Relaxed structures: Pnma Mg2SiO4(100) on P-3m1 Ho2O2Se(01-11)

2 cells of Mg2SiO4(100) on 2 of Ho2O2Se(01-11), with [011] along [2-1-10]; the film is strained by +2.1% and −1.1% in the plane and −0.2% along its normal. The learned potential PET-MAD placed the film on the substrate, for up to three pairs of terminations. DFT then relaxed up to 6 Å on each side of the interface, with the rest of the substrate held and the rest of the film rigid, and the same atoms of each slab alone.

The interface (28 Ho, 32 Mg, 92 O, 14 Se and 16 Si atoms), relaxed in r2SCAN+rVV10:
182
Lattice="-7.5793 0 0 1.8948 -7.5002 0 0 0 53.76" pbc="T T F"
O -3.791 -3.059 6.769
O -0.002 -3.059 6.769
Se -3.789 -6.402 7.242
Se 0.001 -6.402 7.242
Ho -5.686 -4.048 7.366
Ho -1.897 -4.048 7.366
Ho -3.791 -1.102 7.733
Ho -0.001 -1.102 7.733
O -5.684 -2.055 8.473
O -1.894 -2.055 8.473
O -5.683 -4.591 9.563
O -1.893 -4.591 9.563
Ho -3.79 -5.584 10.3
Ho 0 -5.584 10.3
Se -3.789 -0.307 10.498
Se 0 -0.307 10.498
Ho -5.683 -2.568 10.633
Ho -1.893 -2.568 10.633
O -3.788 -3.565 11.338
O 0.002 -3.565 11.338
O -3.79 -6.027 12.589
O 0 -6.027 12.589
Ho -5.684 -7.011 13.327
Ho -1.895 -7.011 13.327
Se -5.684 -1.756 13.451
Se -1.895 -1.756 13.451
Ho -3.79 -4.001 13.575
Ho 0 -4.001 13.575
O -5.685 -4.985 14.313
O -1.895 -4.985 14.313
O -5.684 -7.463 15.54
O -1.895 -7.463 15.54
Ho -5.684 -0.947 16.278
Ho -1.895 -0.947 16.278
Se -3.79 -3.192 16.402
Se 0 -3.192 16.402
Ho -5.685 -5.437 16.526
Ho -1.895 -5.437 16.526
O -3.79 -6.421 17.264
O 0 -6.421 17.264
O -5.684 -1.399 18.491
O -1.895 -1.399 18.491
Ho -3.79 -2.383 19.229
Ho 0 -2.383 19.229
Se -5.684 -4.628 19.353
Se -1.895 -4.628 19.353
Ho -3.79 -6.873 19.477
Ho 0 -6.873 19.477
O -3.79 -0.357 20.215
O 0 -0.357 20.215
O 0.024 -2.827 21.433
O -3.796 -2.819 21.45
Ho -1.896 -3.807 22.112
Ho -5.659 -3.793 22.203
Se -3.792 -6.083 22.307
Se 0.023 -6.057 22.273
Ho 0.03 -0.82 22.433
Ho -3.809 -0.802 22.483
O -1.866 -1.778 23.131
O -5.702 -1.792 23.228
O -1.931 -4.317 24.243
O -5.577 -4.322 24.376
Ho -0.003 -5.24 24.94
Ho -3.698 -5.293 25.104
Ho -1.85 -2.294 25.274
Se -3.758 -0.027 25.353
Se -5.683 -7.394 25.493
Ho -5.679 -2.369 25.54
O -0.032 -3.273 25.752
O -3.661 -3.28 26.036
Mg 0.945 -7.204 27.921
O -5.659 -2.846 27.943
Mg -3.815 -3.44 27.962
O -3.044 -5.185 28.17
O -0.867 -6.787 28.284
O -0.29 -1.418 28.343
Si -1.597 -5.48 28.901
Si -6.361 -1.696 28.885
O -0.653 -4.197 29.061
O -5.41 -0.43 29.082
O -5.93 -6.163 29.39
O -3.098 -2.414 29.397
Mg -3.969 -6.156 29.879
Mg -6.443 -4.271 29.947
Mg -1.12 -2.415 29.909
Mg -3.549 -0.467 29.873
O -2.049 -6.027 30.416
O -6.691 -2.356 30.382
O -4.511 -4.284 30.767
O -1.659 -0.555 30.833
Si 1.204 -6.772 30.89
Si -3.538 -3 30.895
O -4.921 -7.025 31.577
O 0.6 -5.423 31.591
O -2.086 -3.274 31.583
O -4.131 -1.655 31.595
Mg -1.375 -5.145 32.131
Mg -6.09 -1.392 32.122
Mg -5.133 -5.136 32.71
Mg -2.293 -1.373 32.711
O -1.128 -7.04 33.309
O -3.176 -5.413 33.3
O -5.865 -3.289 33.309
O -0.334 -1.663 33.3
Si -2.588 -6.775 34.005
O -0.728 -4.305 34.032
Si 0.254 -3.025 34.005
O -5.465 -0.555 34.032
O -5.797 -6.018 34.403
O -2.955 -2.268 34.403
Mg -0.19 -6.119 34.954
Mg -2.558 -4.244 34.955
Mg -4.927 -2.369 34.954
Mg -7.295 -0.494 34.955
O -2.163 -6.218 35.507
O -6.9 -2.468 35.507
Si -5.372 -5.462 35.905
O -4.39 -4.182 35.879
Si -2.53 -1.712 35.905
O -1.548 -0.432 35.879
O -4.785 -6.825 36.61
O 0.749 -5.198 36.602
O -1.942 -3.075 36.61
O -3.988 -1.448 36.602
Mg -2.82 -7.105 37.206
Mg 0.022 -3.355 37.206
Mg 0.97 -7.105 37.751
Mg -3.767 -3.355 37.751
O -0.995 -6.823 38.348
O -5.732 -3.073 38.348
O -3.041 -5.197 38.356
O -0.199 -1.447 38.356
Si -1.582 -5.461 39.052
O -0.602 -4.18 39.08
Si -6.319 -1.711 39.052
O -5.339 -0.429 39.08
O -5.955 -6.218 39.45
O -3.112 -2.468 39.45
Mg -3.98 -6.117 40.004
Mg -6.349 -4.242 40.002
Mg -1.138 -2.366 40.004
Mg -3.507 -0.492 40.002
O -2.007 -6.017 40.554
O -6.744 -2.267 40.554
O -4.519 -4.303 40.926
O -1.677 -0.553 40.926
Si 1.2 -6.773 40.953
Si -3.537 -3.023 40.953
O -4.92 -7.038 41.649
O -2.078 -3.288 41.649
O 0.613 -5.41 41.657
O -4.124 -1.66 41.657
Mg -1.346 -5.127 42.25
Mg -6.083 -1.376 42.25
Mg -5.159 -5.143 42.831
Mg -2.317 -1.393 42.831
O -1.135 -7.024 43.368
O -3.188 -5.415 43.361
O -5.872 -3.273 43.368
O -0.346 -1.664 43.361
Si -2.59 -6.764 44.05
Si 0.253 -3.014 44.05
O -0.714 -4.298 44.161
O -5.451 -0.548 44.161
O -5.822 -6.063 44.532
O -2.98 -2.313 44.532
Mg -0.178 -6.183 45.063
Mg -2.62 -4.241 45.063
Mg -4.915 -2.433 45.063
Mg -7.357 -0.49 45.063
O -2.143 -6.175 45.557
O -6.88 -2.425 45.557
O -4.45 -4.227 45.881
O -1.608 -0.477 45.881
Si -5.399 -5.498 46.053
Si -2.557 -1.748 46.053
O -4.731 -6.824 46.726
O 0.723 -5.172 46.712
O -1.889 -3.074 46.726
O -4.014 -1.422 46.712
Mg -2.929 -7.253 46.915
Mg -0.086 -3.502 46.915

The strained slab of Pnma Mg2SiO4(100) alone (32 Mg, 64 O and 16 Si atoms), relaxed in r2SCAN+rVV10:
112
Lattice="-7.5793 0 0 1.8948 -7.5002 0 0 0 32" pbc="T T F"
Mg 0.896 -7.251 6.593
Mg -3.841 -3.501 6.593
O -0.905 -6.814 6.739
O -5.642 -3.064 6.739
O -3.028 -5.168 6.752
O -0.186 -1.418 6.752
Si -1.57 -5.487 7.417
Si -6.307 -1.737 7.417
O -0.62 -4.215 7.584
O -5.357 -0.465 7.584
O -5.887 -6.155 7.917
O -3.045 -2.405 7.918
Mg -3.923 -6.173 8.41
Mg -6.373 -4.224 8.412
Mg -1.081 -2.423 8.41
Mg -3.53 -0.474 8.412
O -1.992 -6.05 8.938
O -6.729 -2.3 8.938
O -4.458 -4.277 9.309
O -1.616 -0.527 9.309
Si 1.245 -6.743 9.427
Si -3.492 -2.993 9.427
O -4.88 -7.006 10.106
O 0.643 -5.394 10.111
O -2.038 -3.256 10.106
O -4.094 -1.644 10.111
Mg -1.327 -5.129 10.649
Mg -6.064 -1.379 10.649
Mg -5.092 -5.109 11.234
Mg -2.25 -1.359 11.234
O -1.088 -7.022 11.83
O -3.135 -5.395 11.821
O -5.825 -3.272 11.83
O -0.293 -1.645 11.821
Si -2.548 -6.757 12.526
Si 0.294 -3.007 12.526
O -0.687 -4.287 12.553
O -5.424 -0.537 12.553
O -5.757 -6 12.924
O -2.914 -2.25 12.924
Mg -0.15 -6.101 13.475
Mg -2.518 -4.226 13.476
Mg -4.887 -2.351 13.475
Mg -7.255 -0.476 13.476
O -2.122 -6.2 14.028
O -6.859 -2.45 14.028
Si -5.331 -5.444 14.426
O -4.35 -4.164 14.399
Si -2.489 -1.694 14.426
O -1.507 -0.414 14.399
O -4.744 -6.807 15.131
O 0.789 -5.18 15.123
O -1.902 -3.057 15.131
O -3.948 -1.43 15.123
Mg -2.78 -7.087 15.727
Mg 0.063 -3.337 15.727
Mg 1.011 -7.087 16.272
Mg -3.726 -3.337 16.272
O -0.954 -6.806 16.869
O -3.001 -5.179 16.877
O -5.691 -3.055 16.869
O -0.158 -1.429 16.877
Si -1.542 -5.443 17.573
O -0.561 -4.162 17.601
Si -6.279 -1.693 17.573
O -5.298 -0.412 17.601
O -5.914 -6.2 17.971
O -3.072 -2.45 17.971
Mg -3.94 -6.099 18.525
Mg -6.309 -4.224 18.523
Mg -1.097 -2.349 18.525
Mg -3.466 -0.474 18.523
O -1.967 -5.999 19.076
O -6.704 -2.249 19.076
O -4.479 -4.285 19.447
O -1.636 -0.535 19.447
Si 1.24 -6.755 19.474
Si -3.497 -3.005 19.474
O -4.88 -7.02 20.17
O 0.653 -5.392 20.178
O -2.037 -3.27 20.17
O -4.084 -1.642 20.178
Mg -1.305 -5.109 20.771
Mg -6.042 -1.359 20.771
Mg -5.118 -5.125 21.352
Mg -2.276 -1.375 21.352
O -1.094 -7.006 21.89
O -3.148 -5.397 21.882
O -5.832 -3.256 21.89
O -0.305 -1.646 21.882
Si -2.549 -6.746 22.571
Si 0.293 -2.996 22.571
O -0.673 -4.28 22.682
O -5.41 -0.53 22.682
O -5.782 -6.045 23.053
O -2.94 -2.295 23.053
Mg -0.137 -6.165 23.585
Mg -2.579 -4.223 23.584
Mg -4.874 -2.415 23.585
Mg -7.316 -0.473 23.584
O -2.103 -6.157 24.078
O -6.84 -2.407 24.078
O -4.41 -4.209 24.402
O -1.567 -0.459 24.402
Si -5.359 -5.48 24.574
Si -2.517 -1.73 24.574
O -4.691 -6.806 25.247
O 0.764 -5.154 25.233
O -1.849 -3.056 25.247
O -3.973 -1.404 25.233
Mg -2.888 -7.235 25.436
Mg -0.046 -3.485 25.436
